Relaxed point defects in NaHg2GaSe4 (I-4)

Each is one defect in a periodic cell, named by the atoms that it adds and removes. Nearby atoms may have rearranged, and its site needn't be the most stable one. Unless it was free, the lattice is the bulk crystal's, which may come from another functional.

Ga in place of one Se atom (Ga7Hg12Na6Se23, charge -1), relaxed in r2SCAN:
48
Lattice="3.0063 -9.019 -6.2433 3.0063 9.019 -6.2433 9.019 -3.0063 6.2433" pbc="T T T"
Hg 5.999 2.981 -9.391
Hg 6.11 -2.839 -9.207
Se 10.406 -1.45 -8.071
Se 4.37 4.75 -8.068
Se 7.649 1.366 -7.953
Se 7.558 -4.634 -7.845
Se 4.48 -1.289 -7.762
Hg 12.076 -0.207 -6.339
Hg 5.989 -6.109 -6.208
Na 9.194 -3.12 -6.192
Na 8.996 3.019 -6.16
Hg 6.154 -0.001 -6.101
Na 3.139 3.141 -6.146
Se 10.739 1.413 -4.77
Se 7.15 4.611 -4.838
Se 7.483 -7.674 -4.619
Se 4.557 7.736 -4.627
Se 4.682 -4.436 -4.534
Se 7.505 -1.669 -4.529
Se 13.442 -1.704 -4.549
Se 4.806 1.674 -4.461
Se 10.766 -4.412 -4.319
Ga 6.026 -9 -3.175
Hg 8.967 -5.984 -3.089
Ga 6.056 -2.995 -3.142
Hg 3.045 0.139 -3.139
Ga 6.138 3.236 -3.068
Ga 12.078 -2.953 -2.955
Hg 8.805 0.171 -2.866
Se 10.117 4.03 -2.132
Ga 8.139 2.408 -1.949
Se 10.605 -7.736 -1.689
Se 4.72 -1.508 -1.739
Se 7.404 -4.337 -1.63
Se 10.731 -1.511 -1.62
Se 1.308 1.445 -1.519
Na 6.397 0.28 -0.326
Hg 2.867 -2.724 -0.236
Na 11.567 5.581 -0.22
Hg 9.161 -2.962 -0.096
Na 11.984 -6.049 0.02
Hg 8.576 2.368 0.518
Se 7.766 -1.311 1.598
Se 10.37 -4.528 1.706
Se 10.55 1.352 2.002
Hg 5.918 -2.872 2.642
Ga 8.918 -6.09 2.864
Ga 9.091 -0.082 3.255

Ga in place of one Hg atom (Ga7Hg11Na6Se24, charge +1), relaxed in r2SCAN:
48
Lattice="3.0063 -9.019 -6.2433 3.0063 9.019 -6.2433 9.019 -3.0063 6.2433" pbc="T T T"
Hg 6.077 -3.044 -9.346
Hg 5.955 3.028 -9.313
Ga 8.98 -0.069 -9.224
Se 4.395 4.701 -7.914
Se 10.422 -1.418 -7.85
Se 4.549 -1.25 -7.759
Se 7.496 1.26 -7.732
Hg 6.009 -6.085 -6.252
Na 9.023 -3.146 -6.174
Na 3.023 -3.021 -6.241
Ga 6.014 0.004 -6.245
Hg 12.05 -0.03 -6.215
Se 7.249 -1.493 -4.745
Se 4.763 1.474 -4.734
Se 10.678 1.609 -4.604
Se 7.384 4.432 -4.589
Se 4.639 -4.488 -4.543
Se 10.783 -4.451 -4.456
Se 13.425 -1.61 -4.509
Se 4.655 7.61 -4.497
Se 7.269 -7.606 -4.403
Ga 5.942 -2.963 -3.201
Hg 2.968 -0.078 -3.22
Hg 9.029 0.034 -3.198
Ga 6.075 2.951 -3.205
Hg 9.051 -6.036 -3.121
Ga 12.074 -2.96 -3.037
Se 7.448 -4.249 -1.821
Se 1.458 1.618 -1.765
Se 10.616 -7.699 -1.666
Se 4.593 -1.605 -1.729
Se 10.579 -1.609 -1.718
Se 7.434 1.614 -1.723
Se 4.628 4.238 -1.734
Se 10.608 4.374 -1.718
Na 6.075 -5.921 -0.09
Hg 3.01 -2.977 -0.004
Hg 8.949 -2.943 -0.025
Na 0.03 0.004 -0.02
Na 11.98 0.029 0.029
Na 5.924 0.081 0.049
Hg 9.043 3.012 -0.039
Se 10.309 -4.602 1.611
Se 7.639 -1.371 1.681
Se 10.364 1.467 1.747
Ga 9.004 -6.005 3.098
Hg 6.005 -2.981 3.11
Ga 9.021 -0.004 3.128

One Na vacancy (Ga16Hg32Na15Se64, charge -1), relaxed in r2SCAN:
127
Lattice="12.0254 12.0254 0 -12.0254 12.0254 0 0 12.0254 12.4865" pbc="T T T"
Hg 3.024 9.01 0.001
Na -0.002 12.016 -0.001
Hg 9.159 14.884 0.049
Hg -3.007 15.057 -0.001
Na 6.016 18.027 0.038
Hg 2.873 21.207 0.037
Se 10.547 13.196 1.531
Se 1.49 22.865 1.546
Se 4.292 19.5 1.647
Se 1.653 4.562 1.684
Se -1.658 7.422 1.686
Se 4.365 7.407 1.691
Se -4.353 10.598 1.695
Se 1.665 10.596 1.693
Se 7.703 10.605 1.67
Se -7.691 13.439 1.67
Se -1.658 13.445 1.693
Se 4.358 13.443 1.694
Se -4.347 16.634 1.699
Se 1.669 16.616 1.692
Se 7.739 16.562 1.651
Se -1.634 19.478 1.685
Hg 11.955 14.93 2.986
Hg 0.071 21.148 3.003
Ga 2.995 5.984 3.106
Hg -0.01 9.017 3.127
Hg 6.036 9.033 3.084
Ga -3 12.018 3.12
Ga 3.011 12.022 3.119
Hg -6.039 15.028 3.084
Hg 0.009 15.039 3.128
Hg 6.04 15.049 3.1
Ga 9.031 18.002 3.108
Ga -2.973 18.059 3.11
Ga 3.013 18.059 3.112
Hg 5.979 21.028 3.095
Ga 2.968 24.032 3.077
Ga -2.949 24.059 3.073
Se 1.588 7.349 4.54
Se 4.442 10.678 4.54
Se -4.442 13.362 4.528
Se 1.584 13.358 4.548
Se 7.639 13.379 4.507
Se 10.459 16.648 4.516
Se -7.6 16.687 4.549
Se 4.427 16.693 4.534
Se -4.413 19.391 4.534
Se 1.573 19.411 4.509
Se 7.603 19.369 4.516
Se -1.592 22.68 4.534
Se 4.392 22.688 4.527
Se 1.599 25.419 4.521
Se -1.584 10.683 4.561
Se -1.582 16.692 4.557
Na 3.001 9.02 6.233
Hg 6.018 12.071 6.228
Na -3.012 15.012 6.231
Na 3.014 15.021 6.235
Na 9.013 15.035 6.246
Hg 0.039 18.046 6.246
Hg 6.02 18.048 6.24
Hg 12.003 18.041 6.239
Hg -5.998 18.052 6.235
Na 3.009 21.017 6.249
Na 9.005 21.033 6.236
Hg 6.023 24.022 6.238
Hg 0.008 24.064 6.182
Na 3.01 27.047 6.244
Hg 0.006 12.034 6.294
Na -3 21.034 6.251
Se -4.658 16.441 7.933
Se -7.359 19.628 7.931
Se -1.338 19.603 7.946
Se -4.672 22.466 7.925
Se 1.339 22.462 7.921
Se -1.331 25.631 7.923
Se 4.68 25.626 7.933
Se 1.349 28.485 7.941
Se 1.368 10.429 7.951
Se -1.364 13.619 7.951
Se 4.637 13.588 7.965
Se 1.355 16.408 7.962
Se 7.352 16.447 7.955
Se 4.679 19.615 7.959
Se 10.678 19.65 7.958
Se 7.395 22.472 7.968
Hg 3.009 24.041 9.349
Hg -3.012 24.063 9.344
Ga -5.977 15 9.369
Ga 0.016 14.979 9.41
Ga 5.991 15.022 9.369
Hg -3.003 18.015 9.392
Hg 3.017 18.008 9.381
Hg -9.018 18.058 9.384
Hg 9.003 18.07 9.382
Ga 0.006 21.042 9.36
Ga 6.047 21.036 9.373
Ga -6.032 21.063 9.367
Ga 12.018 21.083 9.403
Ga 0.007 27.051 9.359
Hg 2.901 12.102 9.48
Hg 9.126 23.981 9.48
Se 4.543 16.309 10.822
Se -1.419 16.353 10.803
Se -4.617 19.689 10.788
Se 1.42 19.691 10.79
Se 7.482 19.75 10.839
Se -7.456 22.405 10.784
Se -1.422 22.389 10.78
Se 4.6 22.382 10.782
Se -4.594 25.709 10.794
Se 1.425 25.705 10.793
Se 7.461 25.686 10.799
Se -1.414 28.405 10.776
Se 4.622 28.401 10.778
Se 1.423 31.734 10.804
Se 1.171 13.495 10.95
Se 10.848 22.56 10.932
Hg 2.852 14.898 12.429
Na 6.016 18.017 12.445
Hg 9.182 21.186 12.438
Na 0.007 18.019 12.482
Hg -3.016 21.041 12.476
Na -6.018 24.04 12.481
Na 6.014 24.042 12.483
Hg 3.03 27.078 12.475
Na 0.005 30.058 12.481

Na in place of one Hg atom (Ga16Hg31Na17Se64, charge -1), relaxed in r2SCAN:
128
Lattice="12.0254 12.0254 0 -12.0254 12.0254 0 0 12.0254 12.4865" pbc="T T T"
Na -0.036 6.017 0.016
Hg -3.003 9.023 0.012
Na 6.025 18.008 0.003
Hg 2.996 21.053 0.007
Hg 2.993 3.114 0.056
Hg 9.046 14.941 0.067
Se 1.679 4.684 1.677
Se -1.687 7.436 1.724
Se 4.393 7.467 1.676
Se -4.357 10.625 1.684
Se 1.653 10.613 1.694
Se 7.62 10.556 1.678
Se 10.342 13.331 1.665
Se -7.686 13.421 1.693
Se -1.66 13.443 1.689
Se 4.354 13.447 1.697
Se -4.358 16.608 1.702
Se 1.658 16.617 1.691
Se 7.684 16.632 1.703
Se -1.658 19.441 1.684
Se 4.354 19.434 1.675
Se 1.675 22.628 1.715
Ga 3.027 6.042 3.07
Hg -6.02 9.023 3.102
Hg 0.016 8.993 3.131
Ga -3.007 12.024 3.124
Ga 3.008 12.022 3.121
Ga 8.995 11.974 3.064
Hg -6.054 15.012 3.105
Hg -0.002 15.033 3.115
Hg 6.045 15.045 3.109
Na 12.016 15.022 3.122
Ga -3.007 18.033 3.121
Ga 3.01 18.034 3.122
Hg -6.023 21.039 3.134
Hg -0.019 21.067 3.116
Ga 8.983 18.059 3.185
Ga 3.036 24.022 3.178
Se 1.606 7.357 4.545
Se 7.6 13.343 4.516
Se -4.425 13.375 4.545
Se 1.586 13.374 4.544
Se -7.606 16.704 4.532
Se 1.58 19.383 4.535
Se -1.616 22.686 4.547
Se -1.585 10.676 4.55
Se 4.403 10.674 4.568
Se -1.591 16.683 4.555
Se 4.418 16.68 4.552
Se 10.34 16.714 4.584
Se -4.414 19.377 4.556
Se 7.55 19.431 4.562
Se 4.461 22.651 4.57
Se 1.673 25.36 4.575
Hg -6.012 12.03 6.24
Hg -0.003 12.036 6.248
Hg 6.019 12.04 6.23
Na -9.013 15.038 6.244
Na -3.011 15.023 6.248
Na 2.997 15.029 6.248
Hg -6.019 18.03 6.234
Hg 6 18.048 6.244
Hg 11.934 18.036 6.178
Hg -0.002 18.05 6.245
Hg 0.067 24.061 6.175
Na -3.033 27.026 6.244
Na -9.033 21.032 6.252
Na -3.008 21.036 6.252
Na 2.988 21.032 6.252
Na 9.019 21.047 6.25
Se 1.35 10.443 7.945
Se 4.667 13.612 7.936
Se -4.666 16.448 7.941
Se 7.358 16.446 7.926
Se 1.342 16.453 7.946
Se -7.359 19.622 7.939
Se 4.654 19.628 7.949
Se 10.686 19.64 7.942
Se 1.331 22.445 7.942
Se -4.67 22.46 7.938
Se 7.363 22.465 7.947
Se -1.327 25.615 7.911
Se 4.661 25.639 7.933
Se 1.318 28.491 7.908
Se -1.345 13.616 7.952
Se -1.355 19.618 7.952
Hg 9.022 18.043 9.341
Hg 2.992 24.048 9.34
Hg -2.995 24.063 9.342
Ga 0.002 27.05 9.338
Hg 2.984 30.049 9.335
Hg 2.998 12.044 9.378
Ga 0.002 15.035 9.388
Ga 6.016 15.033 9.36
Hg -3 18.021 9.389
Hg 2.999 18.04 9.38
Ga -6.012 21.039 9.368
Ga 0.001 21.037 9.375
Ga 6.012 21.044 9.366
Hg 9.012 24.063 9.38
Ga 6.011 27.05 9.363
Ga 0.001 33.071 9.371
Se 1.443 13.714 10.814
Se -1.44 16.35 10.816
Se 4.606 16.376 10.779
Se -4.6 19.692 10.802
Se 1.402 19.686 10.812
Se 7.429 19.688 10.784
Se -7.436 22.387 10.787
Se -1.428 22.387 10.788
Se 4.584 22.394 10.776
Se 10.608 22.393 10.792
Se -4.596 25.701 10.787
Se 1.414 25.707 10.784
Se 7.415 25.715 10.797
Se -1.422 28.397 10.768
Se 4.587 28.407 10.776
Se 1.419 31.717 10.793
Hg 9.02 21.047 12.48
Hg 3 21.054 12.483
Na -11.998 24.035 12.471
Na -0.007 24.046 12.48
Na 5.998 24.048 12.479
Na -6.028 24.054 12.484
Hg -3.009 27.066 12.475
Hg 3.009 27.06 12.476
Na -0.004 30.047 12.474
Na -6.006 30.051 12.482
